Relaxed point defects in La2ZrO5 (Pnma)

Each is one defect in a periodic cell, named by the atoms that it adds and removes. Nearby atoms may have rearranged, and its site needn't be the most stable one. Unless it was free, the lattice is the bulk crystal's, which may come from another functional.

One O vacancy (La32O79Zr16, charge +2), loosely relaxed in r2SCAN:
127
Lattice="7.7648 -7.8136 0 7.7648 7.8136 0 0 0 16.5256" pbc="T T T"
O 6.588 -2.896 0.006
O 6.587 4.847 0.005
O 6.669 0.978 0.161
O 12.377 -0.968 0.518
O 12.374 2.92 0.52
O 4.477 -0.988 0.664
O 4.478 2.94 0.668
Zr 4.895 0.975 1.011
Zr 4.833 -2.948 1.173
Zr 12.598 -2.912 1.174
Zr 12.615 0.976 1.153
La 8.456 -6.838 1.347
La 8.929 0.977 1.267
La 8.617 -2.926 1.406
La 8.618 4.879 1.406
O 3.208 -2.988 2.544
O 10.973 -2.873 2.545
O 11.045 0.976 2.545
O 6.174 -2.958 2.737
O 13.99 0.977 2.685
O 6.173 4.91 2.739
O 8.687 -4.962 2.883
O 0.922 -0.9 2.882
O 8.538 -0.876 2.853
O 8.538 2.829 2.854
O 5.148 0.974 2.983
La 10.641 -4.757 4.112
La 2.878 -1.105 4.111
La 10.573 -0.957 4.067
La 10.573 2.911 4.066
La 6.665 -0.979 4.218
La 14.526 -0.978 4.249
La 6.668 2.932 4.22
La 6.762 -4.882 4.25
O 9.961 -2.955 5.444
O 12.496 -0.987 5.369
O 2.282 0.976 5.445
O 12.496 2.939 5.368
O 9.96 4.908 5.443
O 4.715 -1.041 5.459
O 10.02 0.977 5.513
O 4.715 2.994 5.457
O 7.095 -6.837 5.73
O 7.098 -2.888 5.71
O 7.089 0.976 5.7
O 7.097 4.842 5.71
La 4.863 -2.951 6.949
La 4.784 0.978 6.883
La 12.527 0.978 6.87
La 12.627 -2.911 6.95
Zr 8.715 -2.926 7.099
Zr 0.979 0.977 7.053
Zr 8.712 0.976 7.094
Zr 8.715 4.879 7.099
O 8.491 -4.885 7.676
O 8.497 -0.975 7.726
O 8.497 2.928 7.726
O 8.492 6.838 7.676
O 10.497 -2.929 8.208
O 2.735 0.975 8.212
O 10.481 0.976 8.231
O 10.497 4.884 8.208
O 5.046 -4.919 8.295
O 5.047 -0.963 8.305
O 12.811 -0.942 8.294
O 5.048 2.915 8.304
O 7.076 -6.837 8.822
O 7.018 -2.934 8.752
O 7.051 0.976 8.811
O 7.019 4.887 8.752
Zr 6.821 -4.893 9.436
Zr 6.816 -0.974 9.441
Zr 6.816 2.927 9.44
Zr 6.82 6.846 9.437
La 2.999 -0.968 9.632
La 10.747 -0.973 9.622
La 2.999 2.922 9.626
La 10.747 2.926 9.622
O 8.472 -4.872 10.753
O 8.463 -0.991 10.766
O 8.462 2.944 10.766
O 8.471 6.825 10.753
O 5.565 -4.863 11.042
O 13.328 -0.997 11.041
O 3.063 -2.926 11.116
O 10.83 -2.936 11.116
O 5.567 -0.98 11.06
O 3.07 0.979 11.133
O 10.815 0.977 11.127
O 5.565 2.932 11.059
La 8.81 -2.943 12.257
La 1.046 0.976 12.269
La 8.797 0.977 12.258
La 8.81 4.896 12.259
La 4.908 -2.908 12.499
La 4.92 0.975 12.527
La 12.705 0.977 12.461
La 4.911 4.863 12.5
O 6.946 -6.837 13.637
O 6.945 -2.917 13.64
O 6.946 4.871 13.641
O 6.959 0.975 13.69
O 9.403 -4.895 13.776
O 1.641 -0.966 13.774
O 9.377 -0.982 13.772
O 9.38 2.934 13.77
O 12.326 -0.969 13.992
O 12.326 2.922 13.991
O 4.57 -0.941 14.073
O 4.57 2.894 14.073
La 6.882 -4.867 15.097
La 6.981 -1.001 15.09
La 6.984 2.955 15.086
La 6.882 6.819 15.097
Zr 10.719 -0.992 15.326
Zr 10.719 2.945 15.325
Zr 10.675 -4.88 15.378
Zr 2.91 -0.981 15.377
O 3.179 -2.928 15.949
O 10.945 -2.934 15.949
O 10.87 0.976 16.024
O 3.145 0.976 16.11
O 8.877 -4.872 16.516
O 1.112 -0.989 16.516
O 8.952 -1.029 16.5
O 14.36 0.976 16.495
O 8.953 2.981 16.5

One O vacancy (La32O79Zr16, charge +1, atomic moments summing to 0.3 μB), relaxed in r2SCAN:
127
Lattice="7.7648 -7.8136 0 7.7648 7.8136 0 0 0 16.5256" pbc="T T T"
O 6.606 -2.935 0.009
O 6.606 4.888 0.008
O 6.653 0.977 0.067
O 12.362 -0.971 0.545
O 12.361 2.924 0.546
O 4.602 -0.983 0.566
O 4.602 2.935 0.566
Zr 4.909 0.976 1.072
Zr 4.841 -2.94 1.174
Zr 12.606 -2.921 1.174
Zr 12.611 0.976 1.166
La 8.83 0.977 1.299
La 8.508 -6.838 1.383
La 8.631 -2.935 1.393
La 8.632 4.888 1.393
O 3.213 -2.943 2.533
O 10.978 -2.918 2.532
O 11.011 0.976 2.538
O 6.159 -2.942 2.747
O 13.952 0.976 2.72
O 6.158 4.894 2.748
O 8.625 -4.912 2.888
O 8.578 -0.923 2.853
O 5.79 0.976 2.875
O 8.578 2.876 2.854
O 8.625 6.864 2.889
La 10.59 -0.968 4.045
La 10.59 2.92 4.046
La 10.596 -4.784 4.103
La 2.83 -1.076 4.104
La 6.702 -0.97 4.218
La 6.702 2.923 4.217
La 6.735 -4.877 4.25
La 14.499 -0.984 4.25
O 4.71 -1.009 5.413
O 12.478 -0.987 5.384
O 12.479 2.94 5.385
O 4.71 2.962 5.413
O 9.952 -2.932 5.457
O 2.263 0.977 5.472
O 10.012 0.976 5.507
O 9.952 4.885 5.457
O 7.087 -6.837 5.742
O 7.083 -2.918 5.74
O 7.087 0.976 5.736
O 7.083 4.871 5.74
La 4.837 -2.937 6.927
La 12.602 -2.924 6.927
La 4.76 0.976 6.871
La 12.518 0.976 6.873
Zr 8.726 -6.837 7.075
Zr 8.707 -2.926 7.1
Zr 8.708 0.976 7.095
Zr 8.707 4.879 7.101
O 8.489 -4.883 7.696
O 8.494 -0.975 7.732
O 8.494 2.928 7.733
O 8.49 6.836 7.696
O 10.494 -2.931 8.216
O 2.725 0.977 8.229
O 10.483 0.977 8.236
O 10.495 4.884 8.217
O 5.038 -4.907 8.291
O 5.041 -0.959 8.291
O 12.803 -0.954 8.291
O 5.04 2.912 8.291
O 7.067 -6.837 8.824
O 7.009 -2.931 8.768
O 7.053 0.976 8.826
O 7.009 4.884 8.768
Zr 6.811 -4.889 9.437
Zr 6.807 -0.974 9.441
Zr 6.807 2.927 9.441
Zr 6.811 6.842 9.437
La 2.993 -0.976 9.632
La 10.739 -0.976 9.627
La 2.993 2.929 9.632
La 10.74 2.929 9.629
O 8.457 -4.871 10.762
O 8.446 -0.988 10.775
O 8.447 2.941 10.775
O 8.457 6.824 10.762
O 5.55 -4.879 11.04
O 5.538 -0.978 11.043
O 13.314 -0.982 11.039
O 5.537 2.931 11.043
O 3.06 -2.932 11.122
O 10.824 -2.929 11.122
O 3.059 0.977 11.132
O 10.81 0.976 11.129
La 8.808 -2.932 12.273
La 1.036 0.976 12.266
La 8.796 0.976 12.275
La 8.809 4.885 12.273
La 4.913 -2.923 12.502
La 4.911 0.976 12.521
La 12.685 0.977 12.483
La 4.912 4.876 12.501
O 6.94 -6.837 13.632
O 6.941 -2.925 13.645
O 6.94 4.879 13.643
O 6.94 0.976 13.671
O 9.4 -4.893 13.769
O 1.637 -0.968 13.767
O 9.4 -0.977 13.764
O 9.401 2.93 13.764
O 4.562 -0.975 14.026
O 12.327 -0.966 14.013
O 4.562 2.928 14.026
O 12.327 2.919 14.013
La 6.896 -4.88 15.114
La 6.911 -0.999 15.122
La 6.911 2.953 15.12
La 6.895 6.834 15.114
Zr 10.704 -0.989 15.345
Zr 10.704 2.942 15.345
Zr 2.92 -0.974 15.362
Zr 2.92 2.927 15.363
O 3.164 -2.925 15.976
O 10.929 -2.936 15.976
O 3.196 0.976 16.003
O 10.863 0.976 16.03
O 8.909 -4.894 16.517
O 1.144 -0.967 16.517
O 8.928 -1.014 16.497
O 14.354 0.976 16.51
O 8.928 2.967 16.497

One La vacancy (La31O80Zr16, charge -3), loosely relaxed in r2SCAN:
127
Lattice="7.7648 -7.8136 0 7.7648 7.8136 0 0 0 16.5256" pbc="T T T"
O 6.63 -2.967 0.014
O 6.634 0.979 0.02
O 14.402 0.976 0.04
O 6.633 4.918 0.016
O 8.976 -4.929 0.072
O 1.211 -0.933 0.074
O 4.642 -0.989 0.574
O 12.34 -0.956 0.623
O 4.643 2.943 0.576
O 12.335 2.909 0.629
Zr 4.839 0.976 1.148
Zr 4.869 -2.954 1.16
Zr 12.635 -2.906 1.161
Zr 12.656 0.977 1.19
La 8.653 -2.936 1.378
La 8.701 0.977 1.356
La 8.656 4.89 1.385
La 8.594 -6.837 1.454
O 3.225 -2.919 2.533
O 10.989 -2.938 2.53
O 3.205 0.976 2.497
O 10.991 0.975 2.547
O 6.145 -2.936 2.772
O 6.1 0.975 2.769
O 13.937 0.975 2.789
O 6.145 4.893 2.774
O 8.59 -4.855 2.916
O 8.593 -0.967 2.871
O 8.592 2.919 2.874
O 8.59 6.811 2.921
La 10.623 -4.879 4.011
La 2.861 -0.979 4.013
La 10.62 -0.994 4.001
La 10.62 2.947 3.999
La 6.713 -0.969 4.226
La 6.711 2.922 4.226
La 6.745 -4.861 4.296
La 14.512 -0.999 4.302
O 9.947 -2.931 5.444
O 4.702 -0.962 5.415
O 12.464 -1.018 5.382
O 2.15 0.978 5.421
O 4.7 2.917 5.417
O 12.463 2.969 5.379
O 9.953 4.885 5.449
O 10.045 0.977 5.52
O 7.062 -2.883 5.715
O 7.099 0.977 5.722
O 7.064 4.831 5.715
O 6.998 -6.833 5.752
La 12.452 0.976 6.849
La 4.805 -2.91 6.948
La 4.779 0.977 6.94
La 12.575 -2.952 6.955
Zr 8.679 -6.837 7.051
Zr 8.712 -2.912 7.069
Zr 8.713 0.977 7.088
Zr 8.714 4.865 7.07
O 8.397 -4.87 7.584
O 8.383 6.823 7.573
O 8.467 -0.966 7.693
O 8.466 2.919 7.692
O 4.997 -4.914 8.248
O 10.464 -2.931 8.214
O 12.762 -0.945 8.25
O 2.654 0.971 8.183
O 10.463 4.887 8.219
O 4.979 -0.942 8.32
O 10.456 0.976 8.264
O 4.977 2.894 8.325
O 6.897 -2.896 8.661
O 6.896 4.849 8.664
O 6.98 0.976 8.775
O 7.092 -6.836 8.854
Zr 6.81 -4.863 9.408
Zr 6.782 -0.979 9.444
Zr 6.783 2.931 9.445
Zr 6.814 6.817 9.407
La 10.771 -0.979 9.664
La 2.908 -0.925 9.719
La 2.891 2.879 9.708
La 10.773 2.929 9.665
O 8.428 -4.504 10.544
O 8.435 6.46 10.539
O 8.464 -0.945 10.72
O 8.47 2.9 10.717
O 5.523 -4.843 10.992
O 13.293 -1.019 10.994
O 3.169 0.982 11.017
O 3.072 -2.949 11.137
O 10.84 -2.915 11.132
O 5.577 -1.015 11.072
O 5.59 2.964 11.08
O 10.869 0.975 11.179
La 8.794 -2.946 12.274
La 8.809 0.979 12.286
La 8.789 4.902 12.275
La 12.911 0.976 12.432
La 4.899 -2.934 12.531
La 4.901 4.886 12.528
La 4.775 0.979 12.561
O 6.919 -2.903 13.641
O 6.904 0.974 13.629
O 6.916 4.857 13.641
O 6.986 -6.838 13.724
O 9.385 -0.927 13.793
O 9.384 2.882 13.793
O 9.411 -4.507 13.946
O 1.648 -1.354 13.944
O 4.574 -1.001 14.04
O 12.334 -0.96 14.019
O 12.332 2.913 14.019
O 4.575 2.954 14.04
La 7.078 -4.924 15.025
La 7.08 6.874 15.024
La 6.903 -0.981 15.12
La 6.909 2.935 15.115
Zr 10.723 -0.964 15.343
Zr 10.722 2.919 15.344
Zr 2.956 -1.02 15.391
Zr 2.958 2.974 15.392
O 3.241 0.977 15.918
O 10.898 0.977 16.011
O 3.2 -2.963 16.058
O 10.965 -2.896 16.058
O 8.925 -0.989 16.516
O 8.926 2.943 16.519

One La vacancy (La31O80Zr16, charge -2, atomic moments summing to 0.9 μB), loosely relaxed in r2SCAN:
127
Lattice="7.7648 -7.8136 0 7.7648 7.8136 0 0 0 16.5256" pbc="T T T"
O 6.634 -2.973 0.01
O 14.405 0.975 0.016
O 6.635 4.925 0.01
O 8.969 -4.925 0.073
O 1.204 -0.936 0.073
O 4.659 -0.991 0.559
O 12.348 -0.956 0.611
O 4.66 2.945 0.56
O 12.344 2.91 0.614
Zr 4.837 0.976 1.145
Zr 4.864 -2.955 1.166
Zr 12.629 -2.904 1.167
Zr 12.656 0.977 1.184
La 8.705 0.977 1.347
La 8.658 -2.936 1.394
La 8.66 4.889 1.396
La 8.596 -6.837 1.452
O 3.229 -2.918 2.532
O 10.993 -2.942 2.531
O 3.209 0.976 2.495
O 10.999 0.976 2.542
O 6.154 -2.937 2.764
O 6.107 0.975 2.756
O 13.95 0.975 2.771
O 6.154 4.893 2.765
O 8.597 -4.861 2.922
O 8.6 -0.961 2.872
O 8.598 2.914 2.872
O 8.597 6.814 2.924
La 10.631 -4.882 4.021
La 2.867 -0.977 4.02
La 10.626 -0.991 4.006
La 10.625 2.943 4.005
La 6.713 -0.966 4.219
La 6.711 2.919 4.217
La 6.74 -4.865 4.287
La 14.507 -0.994 4.291
O 4.71 -0.962 5.416
O 12.47 -1.014 5.383
O 4.709 2.916 5.417
O 12.467 2.966 5.381
O 9.956 -2.928 5.451
O 2.181 0.977 5.455
O 10.057 0.976 5.534
O 9.959 4.882 5.454
O 7.068 -2.886 5.714
O 7.106 0.977 5.724
O 7.069 4.836 5.712
O 7.017 -6.833 5.753
La 12.459 0.977 6.847
La 12.587 -2.951 6.939
La 4.818 -2.91 6.934
La 4.771 0.977 6.934
Zr 8.68 -6.837 7.063
Zr 8.707 -2.912 7.062
Zr 8.713 0.977 7.091
Zr 8.708 4.865 7.063
O 8.414 -4.867 7.603
O 8.402 6.821 7.591
O 8.479 -0.968 7.702
O 8.479 2.921 7.703
O 10.469 -2.93 8.219
O 2.652 0.972 8.231
O 10.469 4.888 8.222
O 4.995 -4.912 8.25
O 4.973 -0.945 8.32
O 12.76 -0.947 8.251
O 10.459 0.976 8.285
O 4.971 2.896 8.324
O 6.898 -2.894 8.661
O 6.898 4.847 8.662
O 6.976 0.976 8.765
O 7.093 -6.836 8.855
Zr 6.811 -4.861 9.408
Zr 6.78 -0.977 9.44
Zr 6.78 2.93 9.44
Zr 6.813 6.815 9.406
La 10.652 -4.886 9.679
La 2.901 -0.974 9.689
La 10.769 -0.993 9.654
La 10.768 2.946 9.655
O 8.429 -4.506 10.549
O 8.435 6.461 10.543
O 8.456 -0.933 10.725
O 8.46 2.886 10.723
O 5.517 -4.849 10.991
O 13.286 -1.012 10.991
O 3.068 -2.95 11.137
O 10.833 -2.914 11.133
O 5.554 -1 11.063
O 3.156 0.981 11.059
O 5.565 2.951 11.07
O 10.886 0.975 11.226
La 8.79 -2.947 12.28
La 8.815 0.978 12.285
La 8.787 4.903 12.277
La 12.913 0.976 12.431
La 4.893 -2.939 12.529
La 4.895 4.891 12.526
La 4.778 0.978 12.564
O 6.911 -2.904 13.645
O 6.869 0.975 13.569
O 6.91 4.857 13.644
O 6.978 -6.837 13.685
O 9.373 -0.914 13.797
O 9.373 2.868 13.796
O 1.634 -1.347 13.947
O 9.396 -4.514 13.95
O 4.566 -0.991 14.031
O 12.331 -0.952 14.015
O 4.566 2.945 14.032
O 12.33 2.904 14.015
La 7.07 -4.903 15.047
La 7.07 6.855 15.044
La 6.888 -1 15.144
La 6.892 2.954 15.141
Zr 10.717 -0.963 15.345
Zr 10.717 2.916 15.344
Zr 10.713 -4.841 15.394
Zr 2.948 -1.02 15.392
O 3.237 0.977 15.92
O 10.889 0.976 16.021
O 3.2 -2.963 16.053
O 10.964 -2.897 16.055
O 8.92 -0.997 16.516
O 6.633 0.978 16.523
O 8.921 2.951 16.517

One Zr vacancy (La32O80Zr15, charge -4), loosely relaxed in r2SCAN:
127
Lattice="7.7648 -7.8136 0 7.7648 7.8136 0 0 0 16.5256" pbc="T T T"
O 6.654 0.977 0.082
O 4.626 -0.98 0.536
O 12.385 -0.969 0.508
O 4.628 2.933 0.535
O 12.384 2.921 0.51
Zr 4.836 -2.936 1.15
Zr 12.602 -2.924 1.151
Zr 4.807 0.976 1.184
Zr 12.631 0.977 1.156
La 8.815 0.976 1.294
La 8.605 -6.837 1.401
La 8.584 -2.935 1.414
La 8.586 4.888 1.416
O 3.195 -2.983 2.445
O 10.959 -2.879 2.444
O 3.108 0.977 2.353
O 11.022 0.976 2.532
O 6.145 -2.903 2.714
O 13.975 0.976 2.658
O 6.144 4.855 2.715
O 8.563 -0.927 2.834
O 8.564 2.879 2.835
O 8.587 -4.883 2.883
O 5.908 0.977 2.894
O 8.588 6.836 2.883
La 10.553 -1.051 4.048
La 2.883 -0.931 4.038
La 2.882 2.884 4.039
La 10.554 3.003 4.05
La 6.742 -4.931 4.309
La 6.732 -0.983 4.278
La 14.507 -0.93 4.307
La 6.734 2.936 4.279
O 2.788 0.975 5.236
O 9.843 -2.991 5.42
O 4.769 -1.141 5.413
O 12.407 -1.096 5.362
O 12.407 3.049 5.362
O 4.769 3.093 5.412
O 9.842 4.945 5.42
O 10.051 0.975 5.534
O 14.47 0.976 5.542
O 7.134 0.976 5.702
O 7.065 -2.989 5.792
O 7.064 4.943 5.792
La 12.403 0.978 6.709
La 4.619 0.977 6.808
La 4.922 -2.942 6.996
La 4.92 4.894 6.996
Zr 8.697 -2.997 7.134
Zr 8.695 0.976 7.131
Zr 8.697 4.948 7.134
O 8.436 -1.008 7.661
O 8.436 2.96 7.66
O 8.475 -4.786 8.06
O 8.476 6.738 8.06
O 10.544 -2.86 8.178
O 10.544 4.812 8.178
O 5.176 -5.081 8.261
O 5.033 -0.938 8.325
O 12.941 -0.78 8.26
O 2.943 0.976 8.303
O 10.434 0.976 8.282
O 5.033 2.891 8.325
O 6.879 -2.881 8.806
O 7.126 0.976 8.819
O 6.879 4.834 8.806
Zr 6.795 -0.957 9.438
Zr 6.795 2.91 9.437
Zr 6.866 -4.893 9.467
La 10.575 -4.933 9.475
La 2.81 -0.928 9.478
Zr 6.866 6.845 9.467
La 10.845 -1.001 9.659
La 10.846 2.952 9.66
O 6.921 -6.838 10.175
O 8.535 -0.974 10.724
O 8.534 2.927 10.724
O 8.426 -4.706 10.884
O 8.425 6.657 10.884
O 5.398 -4.657 10.991
O 13.161 -1.204 10.991
O 10.814 -2.969 11.118
O 3.048 -2.893 11.118
O 5.681 -0.931 11.136
O 3.002 0.977 11.137
O 10.867 0.976 11.146
O 5.679 2.883 11.134
La 8.709 -6.838 12.102
La 8.795 0.977 12.234
La 12.888 0.976 12.217
La 8.823 -2.876 12.298
La 8.823 4.828 12.3
La 4.897 -2.884 12.492
La 4.887 0.976 12.48
La 4.899 4.837 12.493
O 6.973 -6.837 13.629
O 6.928 -2.895 13.66
O 9.429 -0.918 13.739
O 6.944 0.977 13.666
O 9.432 2.87 13.738
O 6.928 4.846 13.661
O 9.363 -4.864 13.777
O 1.599 -0.997 13.776
O 4.551 -0.93 14.017
O 12.353 -0.924 13.97
O 4.553 2.882 14.018
O 12.354 2.877 13.97
La 6.904 -4.886 15.081
La 6.859 -0.959 15.15
La 6.904 6.838 15.079
La 6.864 2.912 15.154
Zr 10.664 -4.892 15.323
Zr 2.899 -0.969 15.323
Zr 10.741 -0.965 15.298
Zr 10.742 2.918 15.298
O 3.226 -2.934 15.86
O 10.992 -2.927 15.86
O 3.164 0.976 15.925
O 10.869 0.976 16.035
O 8.92 -4.861 16.518
O 6.609 -2.942 16.512
O 1.154 -1 16.518
O 8.945 -1.022 16.473
O 14.37 0.975 16.466
O 8.947 2.975 16.475
O 6.61 4.895 16.513

One Zr vacancy (La32O80Zr15, charge -3, atomic moments summing to 0.8 μB), loosely relaxed in r2SCAN:
127
Lattice="7.7648 -7.8136 0 7.7648 7.8136 0 0 0 16.5256" pbc="T T T"
O 6.651 0.976 0.087
O 4.624 -0.977 0.538
O 12.383 -0.971 0.512
O 4.624 2.93 0.537
O 12.382 2.924 0.513
Zr 4.841 -2.933 1.154
Zr 12.606 -2.928 1.154
Zr 4.811 0.977 1.193
Zr 12.634 0.976 1.156
La 8.817 0.977 1.294
La 8.617 -6.837 1.402
La 8.596 -2.941 1.406
La 8.595 4.893 1.404
O 3.121 0.976 2.396
O 3.201 -2.966 2.46
O 10.967 -2.894 2.46
O 11.032 0.976 2.541
O 6.155 -2.902 2.714
O 13.979 0.976 2.658
O 6.154 4.855 2.714
O 8.588 -0.934 2.829
O 8.589 2.886 2.829
O 8.601 -4.885 2.89
O 5.933 0.976 2.892
O 8.6 6.837 2.889
La 10.575 -1.044 4.046
La 10.575 2.997 4.044
La 2.883 -0.936 4.053
La 2.887 2.889 4.054
La 6.755 -0.997 4.248
La 6.755 2.951 4.246
La 6.738 -4.933 4.297
La 14.503 -0.929 4.298
O 2.818 0.977 5.322
O 9.858 -2.997 5.429
O 4.797 -1.125 5.411
O 12.414 -1.103 5.375
O 4.799 3.077 5.412
O 12.414 3.056 5.375
O 9.858 4.949 5.429
O 10.042 0.977 5.523
O 14.465 0.976 5.538
O 7.113 0.977 5.703
O 7.073 -2.993 5.786
O 7.074 4.945 5.785
La 12.4 0.976 6.711
La 4.724 0.976 6.76
La 4.92 -2.934 6.985
La 4.922 4.887 6.984
Zr 8.696 -2.978 7.121
Zr 8.699 0.976 7.119
Zr 8.696 4.931 7.12
O 8.425 -1.003 7.653
O 8.424 2.956 7.653
O 8.504 -4.765 8.086
O 8.504 6.718 8.087
O 10.548 -2.839 8.182
O 2.79 0.976 8.158
O 10.547 4.791 8.182
O 5.176 -5.08 8.265
O 4.981 -0.892 8.35
O 12.94 -0.781 8.265
O 10.427 0.976 8.282
O 4.981 2.844 8.349
O 6.851 -2.873 8.789
O 7.112 0.976 8.808
O 6.851 4.826 8.79
Zr 6.786 -0.953 9.446
Zr 6.786 2.906 9.447
Zr 6.852 -4.886 9.483
La 10.547 -4.843 9.513
La 2.781 -1.019 9.512
Zr 6.852 6.839 9.484
La 10.841 -0.976 9.665
La 10.842 2.929 9.665
O 6.919 -6.837 10.171
O 8.52 -0.973 10.72
O 8.52 2.926 10.72
O 8.432 -4.696 10.889
O 8.432 6.649 10.889
O 5.396 -4.652 10.993
O 13.16 -1.209 10.993
O 3.008 0.976 11.012
O 10.804 -2.978 11.101
O 3.04 -2.883 11.102
O 5.672 -0.94 11.142
O 5.672 2.892 11.141
O 10.868 0.976 11.152
La 8.723 -6.836 12.105
La 8.798 0.977 12.242
La 12.889 0.976 12.227
La 8.811 -2.868 12.31
La 8.811 4.821 12.31
La 4.893 -2.889 12.503
La 4.889 0.976 12.456
La 4.89 4.839 12.502
O 6.982 -6.838 13.615
O 6.921 -2.895 13.661
O 9.43 -0.921 13.737
O 6.932 0.976 13.652
O 9.431 2.874 13.736
O 6.919 4.847 13.66
O 9.383 -4.878 13.761
O 1.62 -0.982 13.761
O 4.551 -0.918 14.011
O 12.352 -0.923 13.97
O 4.55 2.869 14.011
O 12.352 2.875 13.971
La 6.898 -4.89 15.089
La 6.897 6.843 15.089
La 6.853 -0.955 15.161
La 6.851 2.907 15.161
Zr 2.905 -0.965 15.329
Zr 10.74 -0.962 15.306
Zr 2.905 2.918 15.329
Zr 10.739 2.914 15.307
O 3.226 -2.933 15.863
O 10.991 -2.928 15.863
O 3.153 0.976 15.959
O 10.867 0.976 16.042
O 8.919 -4.864 16.511
O 6.608 -2.941 16.512
O 1.154 -0.997 16.51
O 8.944 -1.022 16.472
O 14.37 0.976 16.469
O 8.943 2.974 16.471
O 6.608 4.894 16.512

One interstitial O atom (La32O81Zr16, charge -2), loosely relaxed in r2SCAN:
129
Lattice="7.7648 -7.8136 0 7.7648 7.8136 0 0 0 16.5256" pbc="T T T"
O 8.934 2.947 0.007
O 6.608 -2.933 0.055
O 6.639 0.965 0.063
O 14.409 1.032 0.089
O 6.628 4.881 0.07
O 4.591 -0.957 0.568
O 12.518 -0.977 0.576
O 12.315 2.927 0.593
O 4.708 2.95 0.554
Zr 4.836 -2.921 1.156
Zr 12.621 -2.923 1.238
Zr 4.84 1.006 1.167
Zr 12.6 0.97 1.183
La 1.038 1.015 1.308
La 8.757 0.956 1.333
La 8.735 -2.923 1.39
La 8.65 4.896 1.407
O 3.181 -2.911 2.518
O 10.95 0.95 2.524
O 3.214 1.008 2.534
O 11.074 -2.922 2.699
O 6.059 -2.929 2.813
O 6.067 0.988 2.822
O 6.213 4.887 2.821
O 8.614 -4.889 2.885
O 8.607 -0.967 2.889
O 13.776 1.001 2.861
O 8.62 2.906 2.891
O 8.606 6.894 2.881
La 2.859 -0.97 4.012
La 10.644 2.94 3.999
La 10.61 -4.871 4.09
La 10.603 -0.975 4.087
La 6.728 -4.875 4.232
La 6.719 -0.969 4.225
La 14.491 -0.951 4.236
La 6.746 2.93 4.243
O 4.711 -0.972 5.408
O 12.487 -0.978 5.431
O 4.735 2.949 5.431
O 12.481 2.949 5.41
O 9.931 -2.927 5.488
O 2.252 0.967 5.535
O 10.026 1.011 5.535
O 10.004 4.89 5.495
O 7.092 -6.817 5.78
O 7.067 -2.918 5.775
O 7.093 0.962 5.774
O 7.098 4.903 5.762
La 4.803 -2.924 6.912
La 4.761 0.976 6.9
La 12.52 0.998 6.894
La 12.618 -2.917 6.951
Zr 8.716 -6.839 7.121
Zr 8.709 -2.92 7.115
Zr 8.72 0.996 7.115
Zr 8.732 4.89 7.09
O 8.508 -4.878 7.75
O 8.508 -0.963 7.746
O 8.461 2.948 7.707
O 8.484 6.834 7.725
O 10.504 -2.918 8.216
O 5.047 -4.883 8.303
O 5.043 -0.962 8.304
O 12.79 -0.933 8.306
O 2.725 0.961 8.263
O 10.487 1.015 8.266
O 5.026 2.911 8.306
O 10.497 4.885 8.261
O 7.024 -2.922 8.809
O 6.959 4.894 8.788
O 7.068 -6.829 8.873
O 7.06 0.986 8.873
Zr 6.821 -4.869 9.483
Zr 6.82 -0.975 9.483
Zr 14.551 -0.971 9.478
Zr 6.788 2.944 9.479
La 2.964 2.944 9.648
La 2.998 -0.98 9.681
La 10.73 -0.969 9.653
La 10.781 2.948 9.694
O 8.444 -4.856 10.8
O 8.446 -0.986 10.796
O 8.445 3.01 10.768
O 8.44 6.772 10.773
O 5.506 -4.862 11.045
O 5.512 -0.978 11.048
O 10.847 -2.922 11.054
O 13.281 -0.935 11.057
O 3.017 0.983 11.141
O 10.787 0.988 11.149
O 5.522 2.908 11.062
O 3.06 -2.92 11.183
La 0.973 0.947 12.291
La 8.739 1.019 12.284
La 8.926 -2.918 12.427
La 8.792 4.891 12.359
La 4.875 0.98 12.55
La 4.932 -2.92 12.553
La 12.604 -2.919 12.599
La 12.642 0.988 12.553
O 6.891 -6.874 13.679
O 6.962 -2.925 13.679
O 1.707 -0.958 13.741
O 6.89 1.023 13.665
O 6.91 4.907 13.714
O 9.239 -5.124 13.823
O 9.229 -0.727 13.818
O 9.43 2.927 13.772
O 10.669 -2.923 13.997
O 4.591 -0.97 14.049
O 12.342 2.941 14.046
O 12.367 -0.844 14.085
O 4.613 2.82 14.085
La 6.922 -4.899 15.139
La 6.902 -0.947 15.146
La 14.565 -0.955 15.229
La 6.851 2.933 15.193
Zr 10.657 -4.677 15.269
Zr 10.636 -1.151 15.261
Zr 2.941 -0.934 15.378
Zr 10.703 2.895 15.386
O 3.178 -2.922 15.976
O 10.891 0.927 16.003
O 3.118 1.03 16.019
O 8.925 -4.821 16.5
O 10.853 -2.908 16.455
O 1.161 -0.981 16.511
O 8.907 -1.013 16.504
